Relaxed structures from a DFT study of CH3CH adsorbed on N-terminated ε-TaN(10-11)

They can include metastable forms and reference structures, such as a clean host or a free molecule. Learned potentials proposed many of the starting structures, and made any amorphous part.

A slab (C2H4N48Ta48), relaxed in rev-vdW-DF2 with the first 56 atoms held:
102
Lattice="10.7408 0 0 0 10.4199 0 0 0 25" pbc="T T F"
N 3.712 1.023 6
N 9.083 3.628 6
N 3.712 6.233 6
N 9.083 8.838 6
Ta 5.541 0 6.553
Ta 0.17 2.605 6.553
Ta 5.541 5.21 6.553
Ta 0.17 7.815 6.553
Ta 2.224 0 6.961
N 7.594 0.559 6.961
Ta 7.594 2.605 6.961
N 2.224 3.164 6.961
Ta 2.224 5.21 6.961
N 7.594 5.769 6.961
Ta 7.594 7.815 6.961
N 2.224 8.374 6.961
Ta 9.648 0 7.369
Ta 4.277 2.605 7.369
Ta 9.648 5.21 7.369
Ta 4.277 7.815 7.369
N 0.735 1.023 7.922
N 6.106 3.628 7.922
N 0.735 6.233 7.922
N 6.106 8.838 7.922
N 5.292 1.023 8.447
N 10.662 3.628 8.447
N 5.292 6.233 8.447
N 10.662 8.838 8.447
Ta 7.12 0 9
Ta 1.75 2.605 9
Ta 7.12 5.21 9
Ta 1.75 7.815 9
Ta 3.803 0 9.408
N 9.174 0.559 9.408
Ta 9.174 2.605 9.408
N 3.803 3.164 9.408
Ta 3.803 5.21 9.408
N 9.174 5.769 9.408
Ta 9.174 7.815 9.408
N 3.803 8.374 9.408
Ta 0.486 0 9.816
Ta 5.857 2.605 9.816
Ta 0.486 5.21 9.816
Ta 5.857 7.815 9.816
N 2.315 1.023 10.369
N 7.685 3.628 10.369
N 2.315 6.233 10.369
N 7.685 8.838 10.369
N 6.872 1.023 10.894
N 1.501 3.628 10.894
N 6.872 6.233 10.894
N 1.501 8.838 10.894
Ta 8.7 0 11.447
Ta 3.33 2.605 11.447
Ta 8.7 5.21 11.447
Ta 3.33 7.815 11.447
Ta 0.015 7.806 11.845
N 0.013 0.563 11.863
Ta 0.016 2.602 11.86
N 5.378 3.156 11.86
Ta 5.387 5.199 11.853
N 0.013 5.766 11.857
N 5.382 8.357 11.861
Ta 5.395 10.4 11.851
Ta 2.068 0.002 12.272
Ta 7.425 2.601 12.283
Ta 2.069 5.218 12.256
Ta 7.436 7.814 12.264
N 3.914 1.018 12.794
N 9.272 3.63 12.807
N 3.895 6.23 12.796
N 9.275 8.84 12.795
N 8.413 0.997 13.347
N 3.047 3.604 13.293
N 8.41 6.216 13.328
N 3.047 8.812 13.32
Ta 10.352 0.034 13.94
Ta 4.955 2.59 13.925
Ta 10.348 5.227 13.941
Ta 4.972 7.789 13.934
N 1.654 0.608 14.348
N 6.988 3.192 14.343
Ta 6.864 5.206 14.264
N 1.603 5.817 14.285
Ta 1.49 7.828 14.262
N 6.999 8.389 14.32
Ta 6.867 10.399 14.27
Ta 1.573 2.626 14.377
Ta 9.122 2.647 14.609
Ta 9.096 7.851 14.592
Ta 3.739 10.398 14.587
Ta 3.624 5.164 14.655
N 5.361 6.131 15.138
N 5.364 0.948 15.166
N 0.003 3.606 15.19
N 0.002 8.794 15.158
C 3.359 3.447 15.91
H 3.723 2.521 16.373
H 3.073 5.584 16.657
C 3.187 4.503 17.014
H 2.228 4.368 17.538
H 4.023 4.542 17.727

A slab (C2H4N48Ta48), relaxed in rev-vdW-DF2 with the first 56 atoms held:
102
Lattice="10.7408 0 0 0 10.4199 0 0 0 25" pbc="T T F"
N 3.712 1.023 6
N 9.083 3.628 6
N 3.712 6.233 6
N 9.083 8.838 6
Ta 5.541 0 6.553
Ta 0.17 2.605 6.553
Ta 5.541 5.21 6.553
Ta 0.17 7.815 6.553
Ta 2.224 0 6.961
N 7.594 0.559 6.961
Ta 7.594 2.605 6.961
N 2.224 3.164 6.961
Ta 2.224 5.21 6.961
N 7.594 5.769 6.961
Ta 7.594 7.815 6.961
N 2.224 8.374 6.961
Ta 9.648 0 7.369
Ta 4.277 2.605 7.369
Ta 9.648 5.21 7.369
Ta 4.277 7.815 7.369
N 0.735 1.023 7.922
N 6.106 3.628 7.922
N 0.735 6.233 7.922
N 6.106 8.838 7.922
N 5.292 1.023 8.447
N 10.662 3.628 8.447
N 5.292 6.233 8.447
N 10.662 8.838 8.447
Ta 7.12 0 9
Ta 1.75 2.605 9
Ta 7.12 5.21 9
Ta 1.75 7.815 9
Ta 3.803 0 9.408
N 9.174 0.559 9.408
Ta 9.174 2.605 9.408
N 3.803 3.164 9.408
Ta 3.803 5.21 9.408
N 9.174 5.769 9.408
Ta 9.174 7.815 9.408
N 3.803 8.374 9.408
Ta 0.486 0 9.816
Ta 5.857 2.605 9.816
Ta 0.486 5.21 9.816
Ta 5.857 7.815 9.816
N 2.315 1.023 10.369
N 7.685 3.628 10.369
N 2.315 6.233 10.369
N 7.685 8.838 10.369
N 6.872 1.023 10.894
N 1.501 3.628 10.894
N 6.872 6.233 10.894
N 1.501 8.838 10.894
Ta 8.7 0 11.447
Ta 3.33 2.605 11.447
Ta 8.7 5.21 11.447
Ta 3.33 7.815 11.447
N 0.014 0.548 11.85
Ta 0.021 2.588 11.847
Ta 5.389 10.408 11.846
N 5.378 3.156 11.855
Ta 5.39 5.199 11.859
N 0 5.762 11.86
Ta 0.014 7.804 11.862
N 5.39 8.367 11.864
Ta 7.437 2.603 12.267
Ta 2.05 5.206 12.273
Ta 7.451 7.821 12.277
Ta 2.068 10.418 12.26
N 3.904 1.02 12.792
N 9.28 3.623 12.801
N 3.895 6.234 12.802
N 9.263 8.857 12.769
N 8.412 0.997 13.317
N 3.044 3.605 13.34
N 3.046 8.818 13.325
N 8.412 6.187 13.399
Ta 4.976 2.622 13.937
Ta 4.988 7.847 13.938
Ta 10.344 10.407 13.913
Ta 10.339 5.189 13.951
Ta 6.86 0.016 14.269
N 1.634 0.572 14.311
Ta 1.498 2.577 14.259
N 7.011 3.182 14.331
Ta 6.813 5.186 14.267
N 1.619 5.797 14.334
Ta 1.505 7.817 14.256
N 6.995 8.436 14.312
Ta 3.726 0.03 14.593
Ta 9.113 2.572 14.588
Ta 3.721 5.245 14.594
Ta 9.056 7.802 14.683
N 0.02 8.783 15.126
N 5.362 0.983 15.162
N 0.005 3.526 15.161
N 5.347 6.202 15.164
H 8.813 5.326 15.965
C 9.485 6.228 15.985
C 10.353 6.166 17.229
H 0.181 5.223 17.303
H 0.324 7.006 17.256
H 9.734 6.248 18.139

A slab (C2H4N48Ta48), relaxed in rev-vdW-DF2 with the first 56 atoms held:
102
Lattice="10.7408 0 0 0 10.4199 0 0 0 25" pbc="T T F"
N 3.712 1.023 6
N 9.083 3.628 6
N 3.712 6.233 6
N 9.083 8.838 6
Ta 5.541 0 6.553
Ta 0.17 2.605 6.553
Ta 5.541 5.21 6.553
Ta 0.17 7.815 6.553
Ta 2.224 0 6.961
N 7.594 0.559 6.961
Ta 7.594 2.605 6.961
N 2.224 3.164 6.961
Ta 2.224 5.21 6.961
N 7.594 5.769 6.961
Ta 7.594 7.815 6.961
N 2.224 8.374 6.961
Ta 9.648 0 7.369
Ta 4.277 2.605 7.369
Ta 9.648 5.21 7.369
Ta 4.277 7.815 7.369
N 0.735 1.023 7.922
N 6.106 3.628 7.922
N 0.735 6.233 7.922
N 6.106 8.838 7.922
N 5.292 1.023 8.447
N 10.662 3.628 8.447
N 5.292 6.233 8.447
N 10.662 8.838 8.447
Ta 7.12 0 9
Ta 1.75 2.605 9
Ta 7.12 5.21 9
Ta 1.75 7.815 9
Ta 3.803 0 9.408
N 9.174 0.559 9.408
Ta 9.174 2.605 9.408
N 3.803 3.164 9.408
Ta 3.803 5.21 9.408
N 9.174 5.769 9.408
Ta 9.174 7.815 9.408
N 3.803 8.374 9.408
Ta 0.486 0 9.816
Ta 5.857 2.605 9.816
Ta 0.486 5.21 9.816
Ta 5.857 7.815 9.816
N 2.315 1.023 10.369
N 7.685 3.628 10.369
N 2.315 6.233 10.369
N 7.685 8.838 10.369
N 6.872 1.023 10.894
N 1.501 3.628 10.894
N 6.872 6.233 10.894
N 1.501 8.838 10.894
Ta 8.7 0 11.447
Ta 3.33 2.605 11.447
Ta 8.7 5.21 11.447
Ta 3.33 7.815 11.447
Ta 0.015 2.598 11.846
Ta 5.397 5.186 11.848
N 0.013 0.558 11.856
N 5.382 3.145 11.861
N 0.013 5.772 11.863
Ta 0.018 7.811 11.861
N 5.376 8.365 11.862
Ta 5.385 10.409 11.859
Ta 2.069 0.012 12.257
Ta 7.436 2.601 12.264
Ta 2.067 5.209 12.272
Ta 7.427 7.814 12.282
N 3.888 1.026 12.797
N 9.272 3.631 12.796
N 3.917 6.221 12.794
N 9.277 8.841 12.808
N 8.413 1.003 13.331
N 3.049 3.604 13.332
N 8.412 6.212 13.342
N 3.049 8.816 13.276
Ta 10.357 0.018 13.945
Ta 4.974 2.573 13.934
Ta 10.348 5.249 13.939
Ta 4.942 7.792 13.939
N 1.613 0.613 14.291
Ta 1.483 2.619 14.262
N 6.994 3.169 14.319
Ta 6.872 5.183 14.264
N 1.649 5.818 14.336
N 6.991 8.409 14.341
Ta 6.864 10.416 14.269
Ta 1.585 7.844 14.369
Ta 9.093 2.641 14.592
Ta 3.727 5.208 14.596
Ta 9.127 7.857 14.609
Ta 3.645 10.337 14.645
N 5.354 0.913 15.145
N 10.738 3.591 15.157
N 5.382 6.155 15.152
N 0.002 8.818 15.188
C 3.334 8.609 15.89
H 3.421 9.629 16.468
H 3.033 6.624 16.811
C 3.342 7.655 17.078
H 4.34 7.57 17.537
H 2.631 7.988 17.854

A slab (C2H4N48Ta48), relaxed in rev-vdW-DF2 with the first 56 atoms held:
102
Lattice="10.7408 0 0 0 10.4199 0 0 0 25" pbc="T T F"
N 3.712 1.023 6
N 9.083 3.628 6
N 3.712 6.233 6
N 9.083 8.838 6
Ta 5.541 0 6.553
Ta 0.17 2.605 6.553
Ta 5.541 5.21 6.553
Ta 0.17 7.815 6.553
Ta 2.224 0 6.961
N 7.594 0.559 6.961
Ta 7.594 2.605 6.961
N 2.224 3.164 6.961
Ta 2.224 5.21 6.961
N 7.594 5.769 6.961
Ta 7.594 7.815 6.961
N 2.224 8.374 6.961
Ta 9.648 0 7.369
Ta 4.277 2.605 7.369
Ta 9.648 5.21 7.369
Ta 4.277 7.815 7.369
N 0.735 1.023 7.922
N 6.106 3.628 7.922
N 0.735 6.233 7.922
N 6.106 8.838 7.922
N 5.292 1.023 8.447
N 10.662 3.628 8.447
N 5.292 6.233 8.447
N 10.662 8.838 8.447
Ta 7.12 0 9
Ta 1.75 2.605 9
Ta 7.12 5.21 9
Ta 1.75 7.815 9
Ta 3.803 0 9.408
N 9.174 0.559 9.408
Ta 9.174 2.605 9.408
N 3.803 3.164 9.408
Ta 3.803 5.21 9.408
N 9.174 5.769 9.408
Ta 9.174 7.815 9.408
N 3.803 8.374 9.408
Ta 0.486 0 9.816
Ta 5.857 2.605 9.816
Ta 0.486 5.21 9.816
Ta 5.857 7.815 9.816
N 2.315 1.023 10.369
N 7.685 3.628 10.369
N 2.315 6.233 10.369
N 7.685 8.838 10.369
N 6.872 1.023 10.894
N 1.501 3.628 10.894
N 6.872 6.233 10.894
N 1.501 8.838 10.894
Ta 8.7 0 11.447
Ta 3.33 2.605 11.447
Ta 8.7 5.21 11.447
Ta 3.33 7.815 11.447
Ta 5.385 10.411 11.845
N 0.011 0.542 11.86
Ta 0.025 2.585 11.851
N 5.383 3.168 11.863
Ta 5.386 5.207 11.861
N 0.007 5.761 11.86
Ta 0.017 7.803 11.853
N 5.383 8.371 11.857
Ta 2.066 -0.001 12.264
Ta 7.438 2.607 12.272
Ta 2.054 5.206 12.283
Ta 7.44 7.823 12.256
N 3.905 1.026 12.795
N 9.285 3.622 12.794
N 3.902 6.235 12.807
N 9.265 8.835 12.796
N 8.417 0.997 13.32
N 3.042 3.603 13.346
N 8.418 6.209 13.293
N 3.04 8.821 13.328
Ta 4.982 2.639 13.94
Ta 10.326 5.195 13.925
Ta 4.978 7.832 13.941
Ta 10.342 10.393 13.934
Ta 6.861 0.013 14.262
N 1.628 0.574 14.32
Ta 1.497 2.584 14.27
N 7.024 3.213 14.348
N 1.617 5.797 14.343
Ta 1.494 7.811 14.263
N 6.973 8.422 14.285
Ta 6.943 5.231 14.376
Ta 3.725 0.037 14.592
Ta 9.11 2.583 14.586
Ta 3.75 5.252 14.609
Ta 8.993 7.768 14.657
N 10.732 8.736 15.138
N 5.372 0.979 15.158
N 10.734 3.553 15.166
N 5.373 6.211 15.19
C 8.726 6.054 15.914
H 9.083 5.126 16.377
H 8.438 8.191 16.662
C 8.556 7.11 17.018
H 7.597 6.972 17.544
H 9.393 7.15 17.731

A slab (C2H4N48Ta48), relaxed in rev-vdW-DF2 with the first 56 atoms held:
102
Lattice="10.7408 0 0 0 10.4199 0 0 0 25" pbc="T T F"
N 3.712 1.023 6
N 9.083 3.628 6
N 3.712 6.233 6
N 9.083 8.838 6
Ta 5.541 0 6.553
Ta 0.17 2.605 6.553
Ta 5.541 5.21 6.553
Ta 0.17 7.815 6.553
Ta 2.224 0 6.961
N 7.594 0.559 6.961
Ta 7.594 2.605 6.961
N 2.224 3.164 6.961
Ta 2.224 5.21 6.961
N 7.594 5.769 6.961
Ta 7.594 7.815 6.961
N 2.224 8.374 6.961
Ta 9.648 0 7.369
Ta 4.277 2.605 7.369
Ta 9.648 5.21 7.369
Ta 4.277 7.815 7.369
N 0.735 1.023 7.922
N 6.106 3.628 7.922
N 0.735 6.233 7.922
N 6.106 8.838 7.922
N 5.292 1.023 8.447
N 10.662 3.628 8.447
N 5.292 6.233 8.447
N 10.662 8.838 8.447
Ta 7.12 0 9
Ta 1.75 2.605 9
Ta 7.12 5.21 9
Ta 1.75 7.815 9
Ta 3.803 0 9.408
N 9.174 0.559 9.408
Ta 9.174 2.605 9.408
N 3.803 3.164 9.408
Ta 3.803 5.21 9.408
N 9.174 5.769 9.408
Ta 9.174 7.815 9.408
N 3.803 8.374 9.408
Ta 0.486 0 9.816
Ta 5.857 2.605 9.816
Ta 0.486 5.21 9.816
Ta 5.857 7.815 9.816
N 2.315 1.023 10.369
N 7.685 3.628 10.369
N 2.315 6.233 10.369
N 7.685 8.838 10.369
N 6.872 1.023 10.894
N 1.501 3.628 10.894
N 6.872 6.233 10.894
N 1.501 8.838 10.894
Ta 8.7 0 11.447
Ta 3.33 2.605 11.447
Ta 8.7 5.21 11.447
Ta 3.33 7.815 11.447
Ta 0.016 2.594 11.842
N 5.385 3.157 11.843
Ta 5.389 5.196 11.845
N 0.019 0.554 11.863
N 0.006 5.758 11.852
Ta 0.019 7.8 11.852
N 5.367 8.372 11.862
Ta 5.386 10.407 11.861
Ta 2.079 0.003 12.281
Ta 7.439 2.605 12.257
Ta 2.063 5.207 12.265
Ta 7.416 7.812 12.271
N 3.898 1.031 12.788
N 9.273 3.626 12.79
N 3.905 6.224 12.81
N 9.268 8.837 12.796
N 8.414 1.001 13.324
N 3.038 3.606 13.31
N 8.417 6.219 13.33
N 3.04 8.801 13.421
Ta 10.355 0.036 13.934
Ta 4.978 2.616 13.905
Ta 10.341 5.222 13.933
Ta 4.953 7.778 14.005
Ta 1.441 7.778 14.244
Ta 6.879 0.009 14.258
N 1.601 0.635 14.288
Ta 1.488 2.626 14.264
N 7.01 3.185 14.302
Ta 6.877 5.183 14.253
N 1.626 5.775 14.322
N 6.998 8.401 14.325
Ta 9.095 2.632 14.594
Ta 3.733 5.173 14.596
Ta 9.09 7.851 14.589
Ta 3.71 0.063 14.679
N 5.42 1.029 15.116
N 10.727 3.586 15.165
N 5.383 6.076 15.173
N 10.724 8.797 15.156
C 4.51 8.814 15.849
H 5.412 8.993 16.449
H 2.732 10.08 16.45
H 2.446 8.335 16.565
C 3.285 9.057 16.669
H 3.49 9.181 17.743
